Relaxed structures from a DFT study of interstitial N at the 1/2⟨111⟩ 71° mixed dislocation in W (Im-3m)

They can include metastable forms and reference structures, such as a clean host or a free molecule. Learned potentials proposed many of the starting structures, and made any amorphous part.

The defect in the dipole's cell (NW609), relaxed in PBEsol with the first 414 atoms held:
610
Lattice="37.532 0 -0.4553 1.2473 31.2353 0.4388 0 0 8.1959" pbc="T T T"
W 36.922 8.81 -0.157
W 33.022 10.916 -0.154
W 36.726 13.341 -0.213
W 33.29 2.059 -0.055
W 29.279 4.149 -0.1
W 21.42 4.219 -0.142
W 37.208 4.397 -0.07
W 25.363 6.362 -0.116
W 33.159 6.452 -0.11
W 17.566 6.561 -0.118
W 29.231 8.595 -0.12
W 21.526 8.669 -0.101
W 25.385 10.83 -0.106
W 17.797 11.057 -0.054
W 29.192 13.066 -0.135
W 37.399 0.061 0.01
W 13.908 8.953 -0.039
W 6.756 9.249 0.12
W 10.371 11.446 0.058
W 6.653 13.708 0.131
W 2.994 11.273 0.212
W 3.523 6.744 0.343
W 3.838 2.419 0.469
W 7.911 0.322 0.568
W 7.907 4.784 0.565
W 15.943 0.062 0.672
W 11.978 2.424 0.666
W 35.546 11.012 0.735
W 35.432 15.554 0.689
W 24.043 4.155 0.781
W 31.907 4.207 0.823
W 16.131 4.413 0.751
W 27.957 6.356 0.797
W 20.171 6.474 0.792
W 35.771 6.537 0.798
W 12.288 6.76 0.789
W 24.091 8.611 0.802
W 31.803 8.641 0.783
W 16.423 8.842 0.838
W 27.934 10.818 0.79
W 20.313 10.959 0.836
W 31.718 13.124 0.751
W 35.968 2.169 0.872
W 12.826 11.303 0.92
W 16.62 13.393 0.892
W 9.076 9.259 1.008
W 9.16 13.718 0.997
W 12.926 15.843 0.955
W 9.161 18.182 1.005
W 5.337 20.39 1.029
W 12.977 20.359 0.983
W 1.452 22.523 1.033
W 9.16 22.655 1.008
W 13.052 24.835 1.013
W 5.264 24.85 1.003
W 1.271 26.945 0.972
W 9.16 27.111 1.008
W 5.193 29.272 0.968
W 13.122 29.267 1.047
W 5.451 11.428 1.072
W 1.678 13.475 1.123
W 5.385 15.907 1.051
W 1.591 18.018 1.079
W 1.912 8.925 1.174
W 2.36 4.516 1.311
W 6.277 6.861 1.318
W 33.258 31.059 1.315
W 2.561 0.18 1.399
W 6.558 2.53 1.437
W 37.383 29.07 1.386
W 10.575 0.283 1.526
W 37.806 20.226 1.523
W 37.581 24.701 1.46
W 14.682 2.297 1.61
W 10.719 4.663 1.593
W 34.229 13.221 1.635
W 37.92 15.684 1.569
W 30.627 1.967 1.747
W 26.66 4.128 1.707
W 18.784 4.309 1.671
W 34.549 4.293 1.742
W 22.768 6.404 1.702
W 30.556 6.389 1.712
W 14.949 6.658 1.708
W 26.66 8.584 1.707
W 18.968 8.748 1.732
W 34.368 8.715 1.682
W 30.483 10.849 1.685
W 22.843 10.88 1.731
W 11.452 9.096 1.848
W 15.3 11.17 1.795
W 19.111 13.28 1.779
W 15.421 15.735 1.838
W 7.911 11.514 1.931
W 11.654 13.638 1.864
W 7.902 15.95 1.929
W 11.69 18.141 1.892
W 7.886 20.421 1.924
W 4.017 22.598 1.932
W 11.729 22.629 1.912
W 7.863 24.883 1.917
W 3.912 27.032 1.891
W 11.777 27.084 1.933
W 7.839 29.327 1.903
W 4.376 9.074 2.019
W 4.16 13.613 1.998
W 4.102 18.114 1.963
W 15.78 29.173 1.978
W 0.517 11.131 2.072
W 0.861 6.637 2.158
W 35.952 31.177 2.249
W 5.245 0.282 2.342
W 1.129 2.289 2.257
W 5.096 4.655 2.27
W 36.144 26.841 2.329
W 9.261 2.533 2.429
W 36.43 22.428 2.415
W 13.256 0.18 2.469
W 17.369 2.176 2.541
W 9.531 6.867 2.54
W 36.726 13.341 2.519
W 32.94 15.429 2.542
W 36.627 17.897 2.471
W 29.279 4.149 2.632
W 21.42 4.219 2.59
W 13.451 4.529 2.555
W 25.363 6.362 2.616
W 33.159 6.452 2.622
W 17.566 6.561 2.614
W 29.231 8.595 2.612
W 21.526 8.669 2.631
W 36.922 8.81 2.575
W 25.385 10.83 2.626
W 33.022 10.916 2.578
W 29.192 13.066 2.597
W 37.399 0.061 2.742
W 33.29 2.059 2.677
W 37.208 4.397 2.662
W 13.908 8.953 2.693
W 17.797 11.057 2.678
W 14.137 13.515 2.74
W 10.371 11.446 2.79
W 10.42 15.925 2.807
W 14.206 18.062 2.78
W 6.628 18.173 2.849
W 10.435 20.409 2.82
W 6.588 22.644 2.835
W 14.294 22.57 2.815
W 2.66 24.786 2.824
W 10.456 24.877 2.831
W 6.541 27.09 2.815
W 2.529 29.18 2.769
W 10.478 29.326 2.844
W 6.756 9.249 2.852
W 2.994 11.273 2.944
W 6.653 13.708 2.863
W 2.88 15.809 2.904
W 2.798 20.323 2.869
W 14.401 27.02 2.856
W 3.523 6.744 3.075
W 3.838 2.419 3.201
W 7.911 0.322 3.3
W 7.907 4.784 3.297
W 15.943 0.062 3.404
W 11.978 2.424 3.398
W 35.432 15.554 3.421
W 24.043 4.155 3.513
W 16.131 4.413 3.483
W 27.957 6.356 3.529
W 20.171 6.474 3.524
W 35.771 6.537 3.53
W 12.288 6.76 3.521
W 24.091 8.611 3.534
W 31.803 8.641 3.515
W 27.934 10.818 3.522
W 35.546 11.012 3.467
W 31.718 13.124 3.483
W 35.968 2.169 3.604
W 31.907 4.207 3.555
W 16.423 8.842 3.57
W 20.313 10.959 3.568
W 16.62 13.393 3.624
W 9.076 9.259 3.741
W 12.826 11.303 3.652
W 9.16 13.718 3.729
W 12.926 15.843 3.687
W 9.161 18.182 3.737
W 12.977 20.359 3.715
W 9.16 22.655 3.74
W 13.052 24.835 3.745
W 5.264 24.85 3.735
W 1.271 26.945 3.704
W 9.16 27.111 3.74
W 5.193 29.272 3.7
W 5.451 11.428 3.804
W 5.385 15.907 3.783
W 1.591 18.018 3.811
W 5.337 20.39 3.761
W 1.452 22.523 3.765
W 13.122 29.267 3.779
W 1.912 8.925 3.906
W 1.678 13.475 3.855
W 2.36 4.516 4.043
W 6.277 6.861 4.05
W 33.258 31.059 4.047
W 2.561 0.18 4.131
W 37.383 29.07 4.118
W 6.558 2.53 4.169
W 37.581 24.701 4.192
W 10.576 0.283 4.258
W 14.682 2.297 4.342
W 10.719 4.663 4.325
W 37.92 15.684 4.301
W 37.806 20.226 4.255
W 26.66 4.128 4.439
W 18.784 4.309 4.403
W 22.768 6.404 4.434
W 30.556 6.389 4.444
W 14.949 6.658 4.44
W 26.66 8.584 4.439
W 34.368 8.715 4.414
W 30.483 10.849 4.417
W 34.229 13.221 4.367
W 30.627 1.967 4.479
W 34.549 4.293 4.474
W 18.968 8.748 4.464
W 22.843 10.88 4.463
W 15.3 11.17 4.526
W 19.111 13.28 4.511
W 11.452 9.096 4.58
W 11.655 13.638 4.596
W 15.421 15.735 4.57
W 11.69 18.141 4.624
W 11.729 22.629 4.644
W 7.863 24.883 4.649
W 3.912 27.032 4.623
W 7.839 29.327 4.635
W 7.911 11.514 4.663
W 4.16 13.613 4.73
W 7.902 15.95 4.661
W 4.102 18.114 4.695
W 7.886 20.421 4.656
W 4.017 22.598 4.664
W 11.777 27.084 4.665
W 15.78 29.173 4.71
W 4.376 9.074 4.751
W 0.517 11.131 4.804
W 0.861 6.637 4.89
W 1.129 2.289 4.989
W 5.096 4.655 5.002
W 35.952 31.177 4.981
W 5.245 0.282 5.074
W 36.43 22.428 5.147
W 36.144 26.841 5.061
W 13.256 0.18 5.201
W 9.261 2.533 5.161
W 36.627 17.897 5.203
W 17.369 2.176 5.273
W 21.42 4.219 5.322
W 13.451 4.529 5.287
W 25.363 6.362 5.348
W 17.566 6.561 5.346
W 9.53 6.866 5.272
W 29.231 8.595 5.344
W 36.922 8.81 5.307
W 33.022 10.916 5.31
W 29.192 13.066 5.329
W 36.726 13.341 5.251
W 32.94 15.429 5.274
W 33.29 2.059 5.409
W 29.279 4.149 5.364
W 37.207 4.397 5.394
W 33.159 6.452 5.354
W 21.526 8.669 5.363
W 13.908 8.953 5.425
W 25.385 10.83 5.358
W 17.797 11.057 5.41
W 37.399 0.061 5.474
W 10.371 11.446 5.522
W 14.137 13.515 5.472
W 10.42 15.925 5.539
W 14.206 18.062 5.511
W 14.294 22.57 5.547
W 6.541 27.09 5.547
W 2.529 29.18 5.501
W 6.756 9.249 5.584
W 6.653 13.708 5.595
W 2.88 15.809 5.636
W 6.628 18.173 5.581
W 2.798 20.323 5.601
W 10.435 20.409 5.552
W 6.588 22.644 5.567
W 2.66 24.786 5.556
W 10.456 24.877 5.563
W 14.401 27.02 5.588
W 10.478 29.326 5.576
W 2.994 11.273 5.676
W 3.523 6.744 5.807
W 3.838 2.419 5.933
W 7.911 0.322 6.032
W 7.907 4.784 6.029
W 15.943 0.062 6.136
W 11.978 2.424 6.13
W 24.043 4.155 6.245
W 16.131 4.413 6.215
W 31.803 8.641 6.246
W 35.546 11.012 6.199
W 31.718 13.124 6.215
W 35.432 15.554 6.153
W 35.968 2.169 6.336
W 31.907 4.207 6.287
W 27.957 6.356 6.261
W 20.171 6.474 6.256
W 35.771 6.537 6.262
W 12.288 6.76 6.253
W 24.091 8.611 6.266
W 16.423 8.842 6.302
W 27.934 10.818 6.254
W 20.313 10.959 6.3
W 12.826 11.303 6.384
W 16.62 13.393 6.356
W 12.926 15.843 6.419
W 12.977 20.359 6.447
W 1.271 26.945 6.436
W 5.193 29.272 6.432
W 9.076 9.26 6.472
W 5.451 11.428 6.536
W 9.16 13.718 6.46
W 5.385 15.907 6.515
W 1.591 18.018 6.543
W 9.161 18.182 6.469
W 5.337 20.39 6.493
W 1.452 22.523 6.497
W 9.16 22.655 6.472
W 13.052 24.835 6.477
W 5.264 24.85 6.467
W 9.16 27.111 6.472
W 13.122 29.267 6.511
W 1.912 8.925 6.638
W 1.678 13.475 6.587
W 2.36 4.516 6.775
W 6.277 6.861 6.782
W 33.258 31.059 6.779
W 2.561 0.18 6.863
W 6.558 2.53 6.901
W 37.581 24.701 6.924
W 37.383 29.07 6.85
W 10.575 0.283 6.99
W 37.92 15.684 7.033
W 37.806 20.226 6.987
W 14.682 2.297 7.074
W 18.784 4.309 7.135
W 10.719 4.663 7.057
W 34.368 8.715 7.146
W 30.483 10.849 7.149
W 34.229 13.221 7.099
W 30.627 1.967 7.211
W 26.66 4.128 7.171
W 34.549 4.293 7.206
W 22.768 6.404 7.166
W 30.556 6.389 7.176
W 14.949 6.658 7.172
W 26.66 8.584 7.171
W 18.968 8.748 7.196
W 22.843 10.88 7.195
W 19.111 13.28 7.243
W 11.452 9.096 7.312
W 15.3 11.17 7.259
W 11.654 13.638 7.328
W 15.421 15.735 7.302
W 7.911 11.514 7.395
W 7.902 15.95 7.393
W 4.102 18.114 7.427
W 11.69 18.141 7.356
W 7.886 20.421 7.388
W 4.017 22.598 7.396
W 11.729 22.629 7.376
W 7.863 24.883 7.381
W 3.912 27.032 7.355
W 11.777 27.084 7.397
W 15.78 29.173 7.442
W 7.839 29.327 7.367
W 4.376 9.074 7.483
W 0.517 11.131 7.536
W 4.16 13.613 7.462
W 0.861 6.637 7.622
W 1.129 2.289 7.721
W 5.096 4.655 7.734
W 35.952 31.177 7.713
W 5.245 0.282 7.806
W 36.144 26.841 7.793
W 13.256 0.18 7.933
W 9.261 2.532 7.893
W 36.627 17.897 7.935
W 36.43 22.428 7.879
W 17.369 2.176 8.005
W 13.451 4.529 8.019
W 9.531 6.866 8.004
W 32.94 15.429 8.006
W 14.137 13.515 8.204
W 14.206 18.062 8.244
W 2.529 29.18 8.234
W 10.42 15.925 8.271
W 6.628 18.173 8.313
W 2.798 20.323 8.333
W 10.435 20.409 8.284
W 6.588 22.644 8.299
W 14.294 22.57 8.279
W 2.66 24.786 8.288
W 10.456 24.877 8.295
W 14.401 27.02 8.32
W 6.541 27.09 8.279
W 10.478 29.326 8.308
W 2.88 15.809 8.368
W 25.341 1.914 -0.125
W 21.613 13.174 -0.068
W 22.382 26.712 0.175
W 26.573 28.712 0.316
W 22.568 31.056 0.254
W 26.866 24.351 0.37
W 30.578 30.965 0.378
W 30.75 26.6 0.458
W 34.696 28.952 0.458
W 35.301 20.109 0.641
W 34.963 24.601 0.555
W 20.041 2.064 0.738
W 31.66 17.631 0.715
W 31.428 22.175 0.688
W 27.981 1.915 0.814
W 24.13 13.094 0.819
W 27.92 15.286 0.78
W 24.16 17.584 0.838
W 27.903 19.722 0.77
W 24.373 22.178 0.827
W 20.397 15.499 0.87
W 16.706 17.959 0.931
W 20.513 20.063 0.906
W 16.849 22.491 0.976
W 20.873 24.58 1.001
W 17.038 26.931 1.042
W 25.143 26.54 1.15
W 21.141 28.942 1.112
W 25.246 30.954 1.199
W 29.278 28.723 1.293
W 29.59 24.392 1.424
W 33.471 26.726 1.409
W 33.904 22.315 1.536
W 34.141 17.766 1.59
W 30.36 19.826 1.635
W 22.699 1.971 1.671
W 26.66 13.054 1.707
W 30.437 15.331 1.661
W 26.661 17.513 1.706
W 26.717 21.934 1.748
W 22.892 15.387 1.751
W 19.196 17.843 1.813
W 22.99 19.934 1.77
W 15.505 20.28 1.875
W 19.392 22.396 1.861
W 15.649 24.766 1.92
W 23.514 24.494 1.964
W 19.692 26.827 1.964
W 19.879 31.175 2.045
W 23.854 28.802 2.063
W 27.97 26.492 2.21
W 27.913 30.922 2.157
W 31.99 28.827 2.253
W 32.315 24.496 2.379
W 32.82 19.971 2.499
W 25.341 1.914 2.607
W 25.4 15.305 2.632
W 29.168 17.533 2.575
W 25.44 19.774 2.639
W 29.043 22.01 2.602
W 21.613 13.174 2.664
W 17.908 15.618 2.72
W 21.676 17.712 2.691
W 21.899 22.274 2.725
W 18.017 20.181 2.759
W 18.254 24.679 2.826
W 22.375 26.708 2.907
W 18.453 29.062 2.907
W 26.325 24.382 2.991
W 26.571 28.707 3.037
W 22.569 31.056 2.985
W 30.578 30.963 3.109
W 30.743 26.593 3.197
W 34.695 28.953 3.19
W 34.962 24.601 3.288
W 31.659 17.632 3.445
W 35.301 20.109 3.373
W 31.433 22.172 3.421
W 27.981 1.915 3.546
W 20.041 2.063 3.47
W 27.92 15.286 3.512
W 27.905 19.718 3.507
W 24.13 13.094 3.551
W 20.397 15.5 3.602
W 24.16 17.586 3.565
W 20.51 20.061 3.633
W 24.34 22.12 3.556
W 16.707 17.959 3.663
W 16.848 22.491 3.708
W 20.867 24.58 3.734
W 17.037 26.931 3.775
W 21.144 28.939 3.845
W 25.117 26.574 3.887
W 25.246 30.955 3.93
W 29.277 28.725 4.026
W 33.468 26.728 4.139
W 29.572 24.376 4.169
W 34.14 17.765 4.322
W 33.903 22.314 4.269
W 22.699 1.97 4.403
W 26.66 13.054 4.439
W 30.438 15.331 4.392
W 26.661 17.508 4.434
W 30.362 19.821 4.368
W 26.713 21.974 4.443
W 22.891 15.388 4.483
W 19.196 17.841 4.545
W 22.976 19.905 4.497
W 15.505 20.28 4.607
W 19.382 22.394 4.593
W 23.53 24.468 4.664
W 15.649 24.767 4.653
W 19.692 26.825 4.697
W 23.85 28.806 4.798
W 19.879 31.175 4.777
W 27.928 26.453 4.91
W 27.913 30.923 4.887
W 31.991 28.828 4.984
W 32.313 24.496 5.106
W 32.821 19.97 5.231
W 25.342 1.914 5.339
W 29.168 17.525 5.306
W 29.043 21.987 5.337
W 21.613 13.173 5.396
W 25.4 15.305 5.365
W 21.677 17.713 5.426
W 25.445 19.759 5.363
W 17.908 15.617 5.452
W 18.016 20.179 5.492
W 21.876 22.27 5.45
W 18.252 24.678 5.558
W 22.379 26.701 5.639
W 18.454 29.062 5.639
W 26.261 24.383 5.737
W 22.568 31.055 5.716
W 26.573 28.719 5.766
W 30.58 30.967 5.841
W 30.748 26.601 5.922
W 34.695 28.953 5.922
W 34.963 24.601 6.021
W 35.301 20.108 6.105
W 20.041 2.064 6.203
W 27.92 15.284 6.243
W 31.659 17.63 6.177
W 27.914 19.701 6.236
W 24.301 22.048 6.236
W 31.43 22.173 6.158
W 27.981 1.915 6.278
W 24.13 13.094 6.283
W 20.396 15.498 6.334
W 24.161 17.584 6.3
W 16.706 17.958 6.395
W 20.508 20.059 6.368
W 16.849 22.491 6.441
W 20.872 24.582 6.469
W 17.037 26.931 6.506
W 25.138 26.605 6.641
W 21.143 28.939 6.576
W 29.282 28.729 6.749
W 25.248 30.957 6.663
W 29.594 24.392 6.881
W 33.467 26.726 6.871
W 33.904 22.314 7.001
W 22.698 1.971 7.135
W 30.437 15.332 7.125
W 34.14 17.765 7.054
W 30.365 19.817 7.105
W 26.66 13.054 7.171
W 22.891 15.385 7.215
W 26.66 17.508 7.171
W 22.98 19.915 7.238
W 26.7 21.909 7.157
W 19.196 17.84 7.278
W 15.505 20.279 7.339
W 19.389 22.394 7.329
W 23.543 24.477 7.388
W 15.65 24.766 7.385
W 19.693 26.826 7.428
N 25.334 23.434 7.47
W 23.851 28.813 7.531
W 19.879 31.176 7.509
W 27.981 26.51 7.621
W 27.912 30.923 7.621
W 31.992 28.83 7.717
W 32.314 24.497 7.843
W 29.169 17.528 8.041
W 32.821 19.971 7.965
W 25.4 15.305 8.097
W 25.434 19.764 8.106
W 29.023 22.021 8.061
W 17.908 15.618 8.184
W 21.677 17.713 8.159
W 18.019 20.181 8.225
W 21.907 22.276 8.19
W 18.255 24.679 8.289
W 18.453 29.063 8.371
